Relaxed point defects in Sr4SnN4 (P-1)

Each is one defect in a periodic cell, named by the atoms that it adds and removes. Nearby atoms may have rearranged, and its site needn't be the most stable one. Unless it was free, the lattice is the bulk crystal's, which may come from another functional.

Na in place of one Sr atom (N24NaSn6Sr23, charge +1), loosely relaxed in r2SCAN:
54
Lattice="-4.6632 2.5649 9.0024 -8.8506 -6.0259 0.02 5.7264 -3.4569 9.0138" pbc="T T T"
Sn -1.722 -0.203 2.312
N -3.323 -1.517 2.763
Sr -5.609 -2.672 2.996
N -0.321 0.114 3.839
Sr -2.577 -3.395 4.4
Sr -6.838 -5.991 4.728
Na -3.987 -0.313 4.705
N -0.07 -3.594 5.077
N -6.719 -3.421 5.196
Sr -1.316 -0.71 6.147
Sr -3.854 -6.715 6.183
N -3.511 -2.06 6.339
N 2.786 -1.98 6.309
Sn -5.3 -3.17 6.739
Sn 1.044 -3.187 6.789
N 1.844 -4.862 7.827
N -4.632 -4.851 7.887
N -10.943 -4.823 7.902
N -2.41 -7.895 7.975
Sr -8.656 -3.451 8.108
Sr 4.144 -3.4 8.076
N -6.381 -1.906 8.055
N -0.049 -1.941 8.082
Sr -2.262 -3.427 8.182
Sr -4.215 -0.493 8.345
Sr -0.222 -6.553 8.439
Sr -6.696 -6.542 8.43
Sr -7.477 -0.308 9.633
Sr -3.567 -6.366 9.704
Sr -1.102 -0.33 9.72
Sr -11.91 -3.394 9.949
N -5.313 1.155 9.899
Sr -5.62 -3.434 10.035
N -7.785 -4.979 10.075
Sr 0.953 -3.436 10.083
N -5.597 -8.021 10.23
N -1.342 -4.924 10.236
N -9.561 -2.03 10.257
N -3.198 -2.007 10.285
Sn -8.868 -3.704 11.396
Sn -2.61 -3.694 11.41
N -10.638 -4.861 11.814
N -4.295 -4.925 11.78
Sr -4.186 0.072 11.84
Sr -6.648 -6.273 11.952
N 0.331 -2.199 12.48
N -0.315 -3.245 12.687
N -7.522 -3.369 12.956
Sr -1.646 -0.844 13.3
Sr -3.378 -6.834 13.357
Sr -5.136 -3.563 13.773
Sr -1.916 -4.307 15.139
N -4.187 -5.432 15.376
Sn -5.962 -6.665 15.682

Na in place of one Sr atom (N24NaSn6Sr23, charge +3, atomic moments summing to 1.1 μB), loosely relaxed in r2SCAN:
54
Lattice="-4.6632 2.5649 9.0024 -8.8506 -6.0259 0.02 5.7264 -3.4569 9.0138" pbc="T T T"
Sn -1.856 -0.08 2.497
N -3.36 -1.442 2.774
Sr -5.76 -2.633 2.99
N -0.206 -0.036 3.722
Sr -2.688 -3.494 4.277
Sr -6.635 -5.968 4.744
Sr -4.386 -0.099 4.802
N -6.779 -3.474 5.247
N -0.415 -3.594 5.352
Sr -3.699 -6.942 6.085
Sr -1.298 -0.841 6.136
N -3.538 -2.108 6.229
N 2.779 -2.08 6.226
Sn -5.289 -3.188 6.718
Sn 1.085 -3.245 6.782
N -10.973 -4.904 7.794
N -4.597 -4.892 7.781
Sr -2.111 -3.656 7.756
N 1.845 -4.903 7.87
Na -4.121 -0.553 7.929
Sr -8.609 -3.524 7.954
Sr 4.179 -3.541 7.977
N -6.375 -1.897 8.031
N -2.447 -8.04 8.087
N -0.002 -1.964 8.1
Sr -0.251 -6.653 8.395
Sr -6.648 -6.593 8.41
Sr -3.543 -6.347 9.62
Sr -7.628 -0.417 9.637
Sr -1.114 -0.301 9.587
N -5.075 0.635 9.862
N -7.769 -4.979 9.954
N -1.321 -5.003 9.972
Sr -11.866 -3.481 9.998
Sr -5.589 -3.375 9.967
Sr 0.859 -3.447 10.023
N -5.05 -0.561 10.097
N -5.517 -8.069 10.252
N -9.599 -2.042 10.288
Sn -8.831 -3.748 11.32
Sn -2.343 -3.802 11.364
N -4.141 -4.838 11.745
N -10.554 -4.95 11.794
Sr -6.486 -6.016 11.991
Sr -3.962 0.101 12.395
N -7.419 -3.478 12.847
N -0.939 -3.492 12.859
Sr -3.37 -6.873 13.321
Sr -0.885 -0.919 13.321
Sr -5.055 -3.521 13.732
N -7.424 -7.04 14.215
Sr -1.981 -4.304 15.111
N -4.303 -5.507 15.247
Sn -6.011 -6.704 15.723

Na in place of one Sr atom (N24NaSn6Sr23, atomic moments summing to 0.6 μB), loosely relaxed in r2SCAN:
54
Lattice="-4.6632 2.5649 9.0024 -8.8506 -6.0259 0.02 5.7264 -3.4569 9.0138" pbc="T T T"
Sn -1.726 -0.213 2.319
N -3.332 -1.516 2.766
Sr -5.647 -2.62 2.981
N -0.322 0.109 3.846
Sr -2.604 -3.391 4.406
Sr -6.833 -5.981 4.719
Na -4.035 -0.259 4.708
N -0.113 -3.595 5.099
N -6.713 -3.42 5.184
Sr -3.832 -6.726 6.194
Sr -1.329 -0.705 6.162
N -3.516 -2.05 6.346
N 2.789 -1.975 6.312
Sn -5.302 -3.164 6.735
Sn 1.044 -3.193 6.791
N 1.861 -4.868 7.81
N -4.637 -4.861 7.859
N -10.915 -4.816 7.932
N -2.4 -7.931 7.979
Sr -8.648 -3.448 8.109
Sr 4.145 -3.404 8.095
N -6.371 -1.901 8.061
N -0.041 -1.938 8.082
Sr -2.255 -3.431 8.197
Sr -0.226 -6.553 8.426
Sr -6.694 -6.549 8.432
Sr -4.201 -0.491 8.357
Sr -7.492 -0.305 9.636
Sr -3.557 -6.368 9.697
Sr -1.078 -0.348 9.756
Sr -11.9 -3.412 9.94
N -5.313 1.135 9.921
Sr -5.598 -3.445 10.038
N -7.767 -4.969 10.082
Sr 0.913 -3.418 10.129
N -5.601 -8.041 10.224
N -1.387 -4.961 10.16
N -9.563 -2.017 10.278
N -3.197 -2.016 10.283
Sn -8.861 -3.698 11.398
Sn -2.579 -3.716 11.429
N -4.311 -4.956 11.757
N -10.625 -4.863 11.832
Sr -4.168 0.058 11.864
Sr -6.664 -6.311 11.96
N 0.298 -2.116 12.331
N -0.326 -3.19 12.694
N -7.525 -3.361 12.968
Sr -1.597 -0.858 13.313
Sr -3.4 -6.826 13.361
Sr -5.12 -3.583 13.759
Sr -1.9 -4.285 15.13
N -4.163 -5.43 15.387
Sn -5.957 -6.688 15.646

Na in place of one Sr atom (N24NaSn6Sr23, charge +2, atomic moments summing to 1.8 μB), loosely relaxed in r2SCAN:
54
Lattice="-4.6632 2.5649 9.0024 -8.8506 -6.0259 0.02 5.7264 -3.4569 9.0138" pbc="T T T"
Sn -1.738 -0.207 2.323
N -3.358 -1.503 2.762
Sr -5.625 -2.687 2.951
N -0.306 0.116 3.82
Sr -2.629 -3.407 4.381
Sr -6.838 -5.972 4.739
Na -4.1 -0.353 4.707
N -0.153 -3.573 5.12
N -6.688 -3.41 5.183
Sr -1.305 -0.744 6.113
Sr -3.849 -6.682 6.194
N -3.513 -2.053 6.347
N 2.796 -1.964 6.322
Sn -5.292 -3.167 6.748
Sn 1.047 -3.187 6.787
N 1.843 -4.876 7.8
N -4.624 -4.852 7.892
N -10.938 -4.826 7.888
N -2.413 -7.929 7.95
Sr -8.602 -3.451 8.133
Sr -2.216 -3.468 8.065
Sr 4.129 -3.419 8.09
N -6.376 -1.91 8.068
N -0.041 -1.939 8.084
Sr -6.707 -6.548 8.426
Sr -0.189 -6.528 8.43
Sr -4.198 -0.505 8.369
Sr -7.475 -0.295 9.637
Sr -3.57 -6.393 9.676
Sr -1.084 -0.349 9.734
N -5.318 1.14 9.919
Sr -11.931 -3.395 10.026
Sr -5.605 -3.439 10.036
N -7.763 -4.983 10.088
N -1.342 -4.973 10.13
Sr 0.936 -3.414 10.098
N -5.598 -8.015 10.245
N -9.557 -2.031 10.254
N -3.159 -1.995 10.327
Sn -2.563 -3.741 11.262
Sn -8.862 -3.705 11.393
N -4.192 -4.905 11.817
N -10.637 -4.84 11.812
Sr -6.662 -6.298 11.95
Sr -4.2 0.078 11.882
N 0.238 -2.206 12.38
N -0.514 -3.113 12.872
N -7.506 -3.412 12.958
Sr -1.612 -0.767 13.317
Sr -3.354 -6.847 13.358
Sr -5.134 -3.546 13.78
Sr -1.856 -4.291 15.124
N -4.187 -5.451 15.362
Sn -5.898 -6.648 15.75

Na in place of one Sr atom (N64NaSn16Sr63, charge -1), relaxed in r2SCAN:
144
Lattice="-3.2892 9.4814 -9.031 -11.0765 2.5636 9.0052 11.2878 12.0505 -0.0371" pbc="T T T"
Sr 5.118 18.644 -8.455
N 7.322 20.017 -8.103
N 3.086 16.949 -7.854
Sn -5.039 9.234 -6.731
Sn 3.804 15.269 -6.739
N 2.107 14.087 -6.308
N 4.524 20.106 -6.311
Sr -2.669 6.884 -6.083
Sr 2.211 18.871 -6.1
Sr -0.224 13.07 -5.979
N 5.268 15.587 -5.261
N -3.61 9.56 -5.222
N -1.278 15.545 -5.217
Sr 5.277 18.116 -4.761
Sr -3.567 12.104 -4.74
Sr 2.803 12.12 -4.735
Sr -1.087 18.025 -4.724
Na 1.16 15.518 -4.42
Sr 3.607 21.492 -4.37
Sr -1.254 9.47 -4.336
Sr 7.586 15.482 -4.345
N 5.179 12.005 -3.879
N -3.662 5.977 -3.848
N -7.647 11.983 -3.841
N -1.244 11.99 -3.814
N 1.22 17.994 -3.849
Sr -4.604 8.647 -2.97
Sr 1.809 8.641 -2.957
Sr -2.103 14.671 -2.973
Sr 4.136 14.722 -3.042
Sr 0.279 20.655 -3.011
N -0.516 7.461 -2.792
N 1.923 13.447 -2.769
N -4.484 13.487 -2.802
N 8.336 13.483 -2.8
N -2.044 19.494 -2.813
N 4.369 19.506 -2.815
Sn 6.591 12.324 -2.358
Sn -3.77 18.329 -2.354
Sn 2.642 18.316 -2.356
Sn -2.242 6.29 -2.333
Sn -6.208 12.308 -2.341
Sn 0.203 12.296 -2.319
N -1.51 4.599 -1.26
N -5.471 10.628 -1.25
N 7.342 10.632 -1.276
N -3.027 16.652 -1.263
N -0.593 22.672 -1.292
N 0.94 10.606 -1.237
N 3.402 16.676 -1.229
Sr -5.543 6.002 -0.998
Sr 0.873 6.007 -1
N 3.104 7.544 -0.978
N -3.315 7.556 -0.997
Sr -9.508 12.031 -1.009
Sr -3.085 12.027 -1.031
Sr 3.314 12.029 -1.026
Sr 9.719 12.029 -1.03
N -7.275 13.572 -0.999
N -0.868 13.551 -0.964
N 5.522 13.59 -1.029
Sr -7.08 18.056 -1.026
Sr -0.655 18.053 -1.038
N -4.839 19.604 -1.021
N 1.578 19.601 -1.014
Sr 5.3 8.923 -0.651
Sr 7.728 14.947 -0.663
Sr -5.077 14.952 -0.654
Sr 1.312 14.97 -0.729
Sr -2.639 20.971 -0.677
Sr -7.518 8.917 -0.633
Sr -1.113 8.93 -0.65
Sr -0.451 3.14 0.596
Sr -10.825 9.162 0.592
Sr -4.415 9.165 0.592
Sr 1.995 9.153 0.598
Sr -8.394 15.185 0.595
Sr -1.976 15.183 0.583
Sr 4.425 15.179 0.567
N -8.623 10.528 0.948
N -2.216 10.527 0.945
N 4.207 10.519 0.945
Sr 6.413 12.075 0.941
N -6.187 16.568 0.912
N 0.223 16.561 0.917
Sr 2.457 18.105 0.941
N -4.66 4.506 0.958
N 1.747 4.514 0.953
Sr -2.438 6.054 0.962
Sr 3.996 6.076 1.023
Sr -12.811 12.095 0.972
Sr -6.397 12.086 0.96
Sr 0.025 12.075 0.967
Sr -3.971 18.107 0.95
N -2.5 1.425 1.21
N -6.458 7.462 1.226
N -0.087 7.46 1.179
N -10.433 13.473 1.199
N -4.024 13.481 1.198
N 2.382 13.477 1.189
N -1.587 19.513 1.178
Sn -5.725 5.771 2.3
Sn 0.65 5.78 2.271
Sn -9.697 11.801 2.284
Sn -3.279 11.797 2.278
Sn 3.134 11.79 2.272
Sn -0.846 17.827 2.257
N -1.077 4.591 2.714
N -11.427 10.624 2.734
N -5.009 10.629 2.738
N 1.423 10.6 2.746
N -2.564 16.649 2.725
N -7.448 4.596 2.763
Sr -3.366 3.419 2.936
Sr -0.899 9.435 2.93
Sr -7.333 9.452 2.935
Sr -4.909 15.489 2.902
Sr 1.517 15.46 2.884
N -4.298 6.084 3.813
N -8.28 12.112 3.804
N -1.849 12.11 3.789
N 4.552 12.108 3.79
N 0.577 18.139 3.773
Sr -6.71 2.593 4.308
Sr -10.677 8.628 4.281
Sr -4.263 8.624 4.284
Sr -1.83 14.647 4.273
Sr -8.363 5.992 4.696
Sr -1.923 5.996 4.675
Sr -5.928 12.037 4.668
Sr 0.507 12.004 4.668
N 0.532 14.557 5.143
N -8.334 8.534 5.177
N -1.919 8.538 5.171
Sr -2.854 11.191 6.023
Sr -0.42 17.219 6.009
Sr -5.288 5.18 6.06
N -7.609 3.998 6.247
N -5.187 10.023 6.212
Sn -9.335 2.825 6.701
Sn -6.904 8.843 6.691
N -6.157 7.162 7.766
N -10.41 4.09 8.033
Sr -8.199 5.464 8.42
